Relaxed surfaces of TcSiBe4 (F-43m)

Miller indices refer to the conventional cell with roughly a = 6.1 Å. A slab's termination, or an adsorbate's site, needn't be the most stable one. Unless it was free, the lattice is the bulk crystal's, which may come from another functional.

A (110) slab with Be2Si2 beyond the crystal's formula (Be22Si7Tc5), relaxed in r2SCAN:
34
Lattice="4.2751 0 0 0 6.0459 0 0 0 27.2653" pbc="T T F"
Si 2.138 1.323 7.488
Be 2.138 5.206 8.206
Be 0 2.391 8.263
Tc 2.138 3.106 9.234
Be 1.082 0.807 9.423
Be 3.194 0.807 9.423
Si 0 4.436 9.547
Be 0 2.279 10.443
Be 2.138 5.278 10.429
Tc 0 0.033 11.439
Be 1.081 3.776 11.504
Be 3.194 3.776 11.504
Si 2.138 1.517 11.552
Be 0 2.265 12.574
Be 2.138 5.283 12.561
Be 1.062 0.752 13.633
Be 3.213 0.752 13.633
Tc 2.138 3.038 13.633
Si 0 4.562 13.633
Be 0 2.265 14.691
Be 2.138 5.283 14.705
Si 2.138 1.517 15.713
Tc 0 0.033 15.826
Be 1.081 3.776 15.762
Be 3.194 3.776 15.762
Be 0 2.279 16.822
Be 2.138 5.278 16.836
Si 0 4.436 17.718
Be 1.082 0.807 17.842
Be 3.194 0.807 17.842
Tc 2.138 3.106 18.031
Be 0 2.391 19.003
Be 2.138 5.206 19.059
Si 2.138 1.323 19.778

A (110) slab with Be2Si3Tc beyond the crystal's formula (Be18Si7Tc5), relaxed in r2SCAN:
30
Lattice="4.2751 0 0 0 6.0459 0 0 0 25.0988" pbc="T T F"
Si 0 2.467 7.145
Tc 2.138 2.985 8.223
Be 1.083 0.82 8.35
Be 3.192 0.82 8.35
Si 0 4.411 8.547
Be 2.138 5.23 9.273
Be 0 2.239 9.41
Tc 0 0.008 10.365
Si 2.138 1.486 10.429
Be 1.088 3.761 10.447
Be 3.187 3.761 10.447
Be 0 2.241 11.507
Be 2.138 5.287 11.46
Be 1.063 0.741 12.549
Be 3.212 0.741 12.549
Tc 2.138 3.025 12.549
Si 0 4.573 12.549
Be 0 2.241 13.591
Be 2.138 5.287 13.639
Tc 0 0.008 14.734
Si 2.138 1.486 14.67
Be 1.088 3.761 14.652
Be 3.187 3.761 14.652
Be 0 2.239 15.689
Be 2.138 5.23 15.826
Si 0 4.411 16.552
Be 1.083 0.82 16.748
Be 3.192 0.82 16.748
Tc 2.138 2.985 16.876
Si 0 2.467 17.953

A (110) slab with Be2Si5Tc beyond the crystal's formula (Be18Si9Tc5), relaxed in r2SCAN:
32
Lattice="4.2751 0 0 0 6.0459 0 0 0 25.1568" pbc="T T F"
Si 0 2.174 6.98
Si 2.138 5.467 7.103
Tc 0 0.048 8.143
Be 1.064 3.792 8.287
Be 3.211 3.792 8.287
Si 2.138 1.512 8.504
Be 0 2.257 9.381
Be 2.138 5.248 9.384
Be 1.057 0.735 10.447
Be 3.219 0.735 10.447
Tc 2.138 3.031 10.415
Si 0 4.496 10.511
Be 0 2.246 11.503
Be 2.138 5.273 11.517
Tc 0 0.004 12.578
Si 2.138 1.521 12.578
Be 1.079 3.762 12.578
Be 3.196 3.762 12.578
Be 2.138 5.273 13.64
Be 0 2.246 13.654
Si 0 4.496 14.646
Be 1.057 0.735 14.71
Be 3.219 0.735 14.71
Tc 2.138 3.031 14.741
Be 0 2.257 15.776
Be 2.138 5.248 15.773
Si 2.138 1.512 16.653
Be 1.064 3.792 16.87
Be 3.211 3.792 16.87
Tc 0 0.048 17.014
Si 2.138 5.467 18.054
Si 0 2.174 18.177
